Relaxed structures from a DFT study of SiH4 adsorbed on Si(110), with one H on each top Si atom

They can include metastable forms and reference structures, such as a clean host or a free molecule. Learned potentials proposed many of the starting structures, and made any amorphous part.

A slab (H28Si61), relaxed in r2SCAN+rVV10 with the first 24 atoms held:
89
Lattice="11.531 0 0 0 10.8715 0 0 0 27" pbc="T T F"
H 0 0.874 5
H 3.844 0.874 5
H 7.687 0.874 5
H 1.922 3.203 5
H 5.766 3.203 5
H 9.609 3.203 5
H 0 6.309 5
H 3.844 6.309 5
H 7.687 6.309 5
H 1.922 8.639 5
H 5.766 8.639 5
H 9.609 8.639 5
Si 0 0 6.214
Si 3.844 0 6.214
Si 7.687 0 6.214
Si 1.922 4.077 6.214
Si 5.766 4.077 6.214
Si 9.609 4.077 6.214
Si 0 5.436 6.214
Si 3.844 5.436 6.214
Si 7.687 5.436 6.214
Si 1.922 9.513 6.214
Si 5.766 9.513 6.214
Si 9.609 9.513 6.214
Si 0 1.36 8.126
Si 3.844 1.36 8.129
Si 7.687 1.36 8.129
Si 1.922 2.718 8.129
Si 5.766 2.718 8.129
Si 9.609 2.718 8.129
Si 0 6.795 8.129
Si 3.844 6.795 8.129
Si 7.687 6.795 8.129
Si 1.922 8.153 8.128
Si 5.766 8.154 8.129
Si 9.609 8.153 8.128
Si 0 -0.001 10.042
Si 3.844 0 10.048
Si 7.688 0 10.048
Si 1.922 4.078 10.048
Si 5.766 4.078 10.048
Si 9.61 4.077 10.048
Si 0 5.437 10.049
Si 3.844 5.436 10.048
Si 7.688 5.436 10.049
Si 1.923 9.513 10.046
Si 5.766 9.513 10.048
Si 9.609 9.513 10.047
Si 0.001 1.357 11.96
Si 3.844 1.36 11.968
Si 7.688 1.359 11.968
Si 1.922 2.718 11.968
Si 5.766 2.718 11.967
Si 9.611 2.717 11.968
Si 0 6.796 11.969
Si 3.844 6.795 11.968
Si 7.689 6.796 11.969
Si 1.922 8.155 11.967
Si 5.766 8.154 11.969
Si 9.61 8.158 11.969
Si 1.921 4.085 13.879
Si 5.766 4.085 13.878
Si 9.611 4.083 13.88
Si 0 5.429 13.88
Si 3.844 5.427 13.879
Si 7.689 5.426 13.879
Si 1.925 9.52 13.879
Si 5.766 9.523 13.879
Si 9.608 9.523 13.882
Si 0.002 10.861 13.87
Si 3.845 10.865 13.879
Si 7.687 10.867 13.881
H 0.007 0.891 15.063
H 3.845 0.868 15.092
H 7.683 0.874 15.091
H 1.921 3.21 15.092
H 5.766 3.212 15.091
H 9.613 3.208 15.093
H 0.001 6.303 15.093
H 3.844 6.3 15.092
H 7.689 6.299 15.093
H 1.928 8.641 15.088
H 5.766 8.649 15.093
H 9.604 8.64 15.088
H 0.005 9.469 16.995
H 9.884 0.348 17.243
H 0.682 0.801 17.733
Si 11.139 10.653 17.794
H 10.924 10.246 19.203

A slab (H28Si61), relaxed in r2SCAN+rVV10 with the first 24 atoms held:
89
Lattice="11.531 0 0 0 10.8715 0 0 0 27" pbc="T T F"
H 0 0.874 5
H 3.844 0.874 5
H 7.687 0.874 5
H 1.922 3.203 5
H 5.766 3.203 5
H 9.609 3.203 5
H 0 6.309 5
H 3.844 6.309 5
H 7.687 6.309 5
H 1.922 8.639 5
H 5.766 8.639 5
H 9.609 8.639 5
Si 0 0 6.214
Si 3.844 0 6.214
Si 7.687 0 6.214
Si 1.922 4.077 6.214
Si 5.766 4.077 6.214
Si 9.609 4.077 6.214
Si 0 5.436 6.214
Si 3.844 5.436 6.214
Si 7.687 5.436 6.214
Si 1.922 9.513 6.214
Si 5.766 9.513 6.214
Si 9.609 9.513 6.214
Si 0 1.36 8.126
Si 3.844 1.359 8.129
Si 7.687 1.359 8.129
Si 1.922 2.719 8.129
Si 5.766 2.718 8.129
Si 9.609 2.718 8.129
Si 0 6.795 8.129
Si 3.844 6.795 8.128
Si 7.687 6.795 8.129
Si 1.922 8.153 8.129
Si 5.766 8.154 8.129
Si 9.609 8.153 8.129
Si 3.844 0 10.048
Si 7.687 0 10.047
Si 1.921 4.078 10.048
Si 5.766 4.078 10.048
Si 9.609 4.078 10.048
Si -0.001 5.438 10.049
Si 3.844 5.437 10.048
Si 7.688 5.438 10.049
Si 1.922 9.512 10.048
Si 5.765 9.512 10.048
Si 9.609 9.512 10.047
Si 0 10.87 10.041
Si 0 1.359 11.956
Si 3.843 1.359 11.968
Si 7.687 1.359 11.965
Si 1.921 2.718 11.966
Si 5.765 2.719 11.967
Si 9.609 2.718 11.966
Si 3.843 6.794 11.969
Si 7.689 6.796 11.97
Si 11.53 6.796 11.97
Si 1.922 8.154 11.969
Si 5.765 8.153 11.969
Si 9.609 8.159 11.972
Si 1.92 4.083 13.879
Si 5.765 4.085 13.879
Si 9.61 4.081 13.88
Si -0.001 5.426 13.88
Si 3.842 5.426 13.879
Si 7.689 5.425 13.88
Si 1.922 9.522 13.879
Si 5.765 9.522 13.879
Si 9.607 9.529 13.884
Si 0.003 10.866 13.866
Si 3.843 10.864 13.88
Si 7.684 10.868 13.878
H 0.017 0.898 15.057
H 3.843 0.867 15.092
H 7.675 0.877 15.086
H 1.92 3.209 15.092
H 5.765 3.21 15.091
H 9.611 3.204 15.092
H -0.001 6.3 15.094
H 3.842 6.3 15.092
H 7.69 6.298 15.094
H 1.917 8.648 15.093
H 5.766 8.649 15.093
H 9.607 8.649 15.093
H 9.641 0.756 17.046
H 11.219 9.801 17.189
H 0.389 1.178 17.75
Si 10.796 0.213 17.8
H 10.403 10.855 19.211

A slab (H28Si61), relaxed in r2SCAN+rVV10 with the first 24 atoms held:
89
Lattice="11.531 0 0 0 10.8715 0 0 0 27" pbc="T T F"
H 0 0.874 5
H 3.844 0.874 5
H 7.687 0.874 5
H 1.922 3.203 5
H 5.766 3.203 5
H 9.609 3.203 5
H 0 6.309 5
H 3.844 6.309 5
H 7.687 6.309 5
H 1.922 8.639 5
H 5.766 8.639 5
H 9.609 8.639 5
Si 0 0 6.214
Si 3.844 0 6.214
Si 7.687 0 6.214
Si 1.922 4.077 6.214
Si 5.766 4.077 6.214
Si 9.609 4.077 6.214
Si 0 5.436 6.214
Si 3.844 5.436 6.214
Si 7.687 5.436 6.214
Si 1.922 9.513 6.214
Si 5.766 9.513 6.214
Si 9.609 9.513 6.214
Si 0 1.359 8.129
Si 3.844 1.359 8.129
Si 7.688 1.359 8.129
Si 1.922 2.718 8.129
Si 5.766 2.717 8.127
Si 9.609 2.718 8.129
Si 0 6.795 8.129
Si 3.844 6.796 8.128
Si 7.688 6.796 8.128
Si 1.922 8.154 8.129
Si 5.766 8.154 8.129
Si 9.61 8.154 8.129
Si 0 0 10.048
Si 3.844 0 10.048
Si 7.687 0 10.048
Si 1.922 4.077 10.048
Si 5.766 4.078 10.043
Si 9.61 4.077 10.048
Si 0 5.436 10.048
Si 3.844 5.436 10.046
Si 7.688 5.436 10.046
Si 1.922 9.513 10.048
Si 5.766 9.512 10.049
Si 9.609 9.513 10.048
Si 0 1.359 11.968
Si 3.845 1.36 11.968
Si 7.687 1.36 11.968
Si 1.922 2.718 11.968
Si 5.766 2.721 11.961
Si 9.609 2.718 11.968
Si 0 6.795 11.969
Si 3.844 6.793 11.967
Si 7.688 6.794 11.967
Si 1.923 8.154 11.969
Si 5.766 8.153 11.969
Si 9.609 8.154 11.969
Si 1.922 4.084 13.88
Si 5.766 4.089 13.87
Si 9.61 4.084 13.88
Si 0 5.427 13.88
Si 3.842 5.428 13.88
Si 7.69 5.429 13.879
Si 1.923 9.523 13.879
Si 5.766 9.52 13.88
Si 9.608 9.522 13.879
Si 0 10.864 13.879
Si 3.845 10.865 13.88
Si 7.686 10.865 13.879
H 0 0.866 15.092
H 3.846 0.869 15.093
H 7.685 0.867 15.093
H 1.922 3.209 15.093
H 5.769 3.191 15.066
H 9.608 3.21 15.093
H 0 6.3 15.093
H 3.838 6.308 15.088
H 7.692 6.308 15.087
H 1.923 8.649 15.093
H 5.766 8.646 15.093
H 9.608 8.649 15.092
H 5.766 5.499 16.983
H 4.405 3.558 17.464
H 6.819 3.419 17.627
Si 5.639 4.292 17.833
H 5.567 4.699 19.257
